Relaxed crystal structures

Mo2N (R-3m), relaxed in rev-vdW-DF2:
{"group": "R-3m", "cell": {"a": 2.888, "c": 14.901}, "sites": [["Mo", "6c", 0, 0, 0.243], ["N", "3a", 0, 0, 0]]}

Na2N (I4/mmm), relaxed in rev-vdW-DF2:
{"group": "I4/mmm", "cell": {"a": 3.271, "c": 26.063}, "sites": [["N", "4e", 0, 0, 0.023], ["Na", "4e", 0, 0, 0.4305], ["Na", "4e", 0, 0, 0.1914]]}

Na2N (Fmmm), relaxed in rev-vdW-DF2:
{"group": "Fmmm", "cell": {"a": 5.15, "b": 4.735, "c": 24.164}, "sites": [["N", "8g", 0.1149, 0, 0], ["Na", "8i", 0, 0, 0.433], ["Na", "8i", 0, 0, 0.1873]]}

Na2N (Cmm2), relaxed in rev-vdW-DF2:
{"group": "Cmm2", "cell": {"a": 4.928, "b": 4.773, "c": 24.382}, "sites": [["N", "4d", 0.1189, 0, 0], ["N", "2a", 0, 0, 0.1202], ["N", "2a", 0, 0, 0.1691], ["Na", "2b", 0, 0.5, 0.0698], ["Na", "2b", 0, 0.5, 0.2184], ["Na", "2a", 0, 0, 0.3403], ["Na", "2b", 0, 0.5, 0.4584], ["Na", "2a", 0, 0, 0.5764], ["Na", "2b", 0, 0.5, 0.6944], ["Na", "2a", 0, 0, 0.8134], ["Na", "2b", 0, 0.5, 0.9311]]}

Na2N (Cmm2), relaxed in rev-vdW-DF2:
{"group": "Cmm2", "cell": {"a": 5.588, "b": 4.73, "c": 24.619}, "sites": [["N", "4d", 0.3949, 0, 0], ["N", "2a", 0, 0, 0.125], ["N", "2a", 0, 0, 0.1719], ["Na", "2b", 0, 0.5, 0.2239], ["Na", "2a", 0, 0, 0.3391], ["Na", "2b", 0, 0.5, 0.4518], ["Na", "2a", 0, 0, 0.5623], ["Na", "2b", 0, 0.5, 0.673], ["Na", "2a", 0, 0, 0.7851], ["Na", "2b", 0, 0.5, 0.8939], ["Na", "2a", 0, 0, 1.0298]]}

Na2N (P4/nmm), relaxed in rev-vdW-DF2:
{"group": "P4/nmm", "origin": 2, "cell": {"a": 3.558, "c": 23.016}, "sites": [["N", "2c", 0.25, 0.25, 0.0423], ["N", "2c", 0.25, 0.25, 0.0943], ["Na", "2c", 0.25, 0.25, 0.9397], ["Na", "2c", 0.25, 0.25, 0.1963], ["Na", "2c", 0.25, 0.25, 0.6819], ["Na", "2c", 0.25, 0.25, 0.4388]]}

Ba2N (P-6m2), relaxed in rev-vdW-DF2:
{"group": "P-6m2", "cell": {"a": 4.159, "c": 33.712}, "sites": [["Ba", "1a", 0, 0, 0], ["N", "1c", "1/3", "2/3", 0], ["Ba", "2i", "2/3", "1/3", 0.076], ["N", "2g", 0, 0, 0.1168], ["Ba", "2h", "1/3", "2/3", 0.1614], ["Ba", "2g", 0, 0, 0.293], ["N", "2h", "1/3", "2/3", 0.3358], ["Ba", "2i", "2/3", "1/3", 0.3791], ["Ba", "1d", "1/3", "2/3", 0.5]]}

K2N (Fmmm), relaxed in optB86b-vdW:
{"group": "Fmmm", "cell": {"a": 6.105, "b": 5.161, "c": 30.114}, "sites": [["N", "8g", 0.0979, 0, 0], ["K", "8i", 0, 0, 0.445], ["K", "8i", 0, 0, 0.1852]]}

Na2N (Fmm2), relaxed in rev-vdW-DF2:
{"group": "Fmm2", "cell": {"a": 4.87, "b": 4.679, "c": 75.031}, "sites": [["N", "8d", 0.1202, 0, 0], ["N", "4a", 0, 0, 0.0391], ["N", "4a", 0, 0, 0.0549], ["N", "4a", 0, 0, 0.6319], ["N", "4a", 0, 0, 0.6479], ["Na", "4a", 0, 0, 0.5229], ["Na", "4a", 0, 0, 0.572], ["Na", "4a", 0, 0, 0.1152], ["Na", "4a", 0, 0, 0.1633], ["Na", "4a", 0, 0, 0.7042], ["Na", "4a", 0, 0, 0.2432], ["Na", "4a", 0, 0, 0.7823], ["Na", "4a", 0, 0, 0.3213], ["Na", "4a", 0, 0, 0.8603], ["Na", "4a", 0, 0, 0.3993], ["Na", "4a", 0, 0, 0.9387], ["Na", "4a", 0, 0, 0.4774]]}

Na2N (Imm2), relaxed in rev-vdW-DF2:
{"group": "Imm2", "cell": {"a": 3.596, "b": 3.304, "c": 74.459}, "sites": [["N", "4c", 0.1616, 0, 0], ["N", "2a", 0, 0, 0.0401], ["N", "2a", 0, 0, 0.056], ["N", "2a", 0, 0, 0.6336], ["N", "2a", 0, 0, 0.6496], ["Na", "2a", 0, 0, 0.5228], ["Na", "2a", 0, 0, 0.5734], ["Na", "2a", 0, 0, 0.1159], ["Na", "2a", 0, 0, 0.1653], ["Na", "2a", 0, 0, 0.7057], ["Na", "2a", 0, 0, 0.2447], ["Na", "2a", 0, 0, 0.7835], ["Na", "2a", 0, 0, 0.3221], ["Na", "2a", 0, 0, 0.8608], ["Na", "2a", 0, 0, 0.3995], ["Na", "2a", 0, 0, 0.9388], ["Na", "2a", 0, 0, 0.4781]]}

Na2N (I4/mmm), relaxed in r2SCAN+rVV10:
{"group": "I4/mmm", "cell": {"a": 3.228, "c": 26.38}, "sites": [["N", "4e", 0, 0, 0.0226], ["Na", "4e", 0, 0, 0.4324], ["Na", "4e", 0, 0, 0.1909]]}

Na2N (Imm2), no spin, relaxed in rev-vdW-DF2:
{"group": "Imm2", "cell": {"a": 3.603, "b": 3.334, "c": 75.577}, "sites": [["N", "4c", 0.1579, 0.5, 0], ["N", "2a", 0, 0, 0.0414], ["N", "2a", 0, 0, 0.0572], ["N", "2a", 0, 0, 0.6345], ["N", "2a", 0, 0, 0.6502], ["Na", "2a", 0, 0, 0.5287], ["Na", "2a", 0, 0, 0.5755], ["Na", "2a", 0, 0, 0.117], ["Na", "2a", 0, 0, 0.1654], ["Na", "2a", 0, 0, 0.7051], ["Na", "2a", 0, 0, 0.2433], ["Na", "2a", 0, 0, 0.7814], ["Na", "2a", 0, 0, 0.3191], ["Na", "2a", 0, 0, 0.857], ["Na", "2a", 0, 0, 0.3949], ["Na", "2a", 0, 0, 0.933], ["Na", "2a", 0, 0, 0.4702]]}

Na2N (Immm), relaxed in rev-vdW-DF2:
{"group": "Immm", "cell": {"a": 3.609, "b": 3.324, "c": 74.897}, "sites": [["N", "4f", 0.1574, 0.5, 0], ["N", "4i", 0, 0, 0.0417], ["N", "4i", 0, 0, 0.0577], ["Na", "4i", 0, 0, 0.471], ["Na", "4i", 0, 0, 0.4247], ["Na", "4i", 0, 0, 0.1153], ["Na", "4i", 0, 0, 0.3461], ["Na", "4i", 0, 0, 0.1925], ["Na", "4i", 0, 0, 0.2692]]}

Na2N (Immm), relaxed in optB86b-vdW:
{"group": "Immm", "cell": {"a": 3.493, "b": 3.31, "c": 126.76}, "sites": [["N", "4f", 0.1623, 0.5, 0], ["N", "4i", 0, 0, 0.0249], ["N", "4i", 0, 0, 0.0343], ["N", "4i", 0, 0, 0.4197], ["N", "4i", 0, 0, 0.4102], ["Na", "4i", 0, 0, 0.4826], ["Na", "4i", 0, 0, 0.455], ["Na", "4i", 0, 0, 0.0704], ["Na", "4i", 0, 0, 0.0988], ["Na", "4i", 0, 0, 0.3769], ["Na", "4i", 0, 0, 0.1462], ["Na", "4i", 0, 0, 0.3307], ["Na", "4i", 0, 0, 0.1925], ["Na", "4i", 0, 0, 0.2845], ["Na", "4i", 0, 0, 0.2385]]}

Na2N (Immm), relaxed in rev-vdW-DF2:
{"group": "Immm", "cell": {"a": 3.494, "b": 3.312, "c": 126.479}, "sites": [["N", "4f", 0.1621, 0.5, 0], ["N", "4i", 0, 0, 0.025], ["N", "4i", 0, 0, 0.0345], ["N", "4i", 0, 0, 0.4194], ["N", "4i", 0, 0, 0.4099], ["Na", "4i", 0, 0, 0.4825], ["Na", "4i", 0, 0, 0.4547], ["Na", "4i", 0, 0, 0.0706], ["Na", "4i", 0, 0, 0.0992], ["Na", "4i", 0, 0, 0.3767], ["Na", "4i", 0, 0, 0.1465], ["Na", "4i", 0, 0, 0.3305], ["Na", "4i", 0, 0, 0.1926], ["Na", "4i", 0, 0, 0.2844], ["Na", "4i", 0, 0, 0.2385]]}
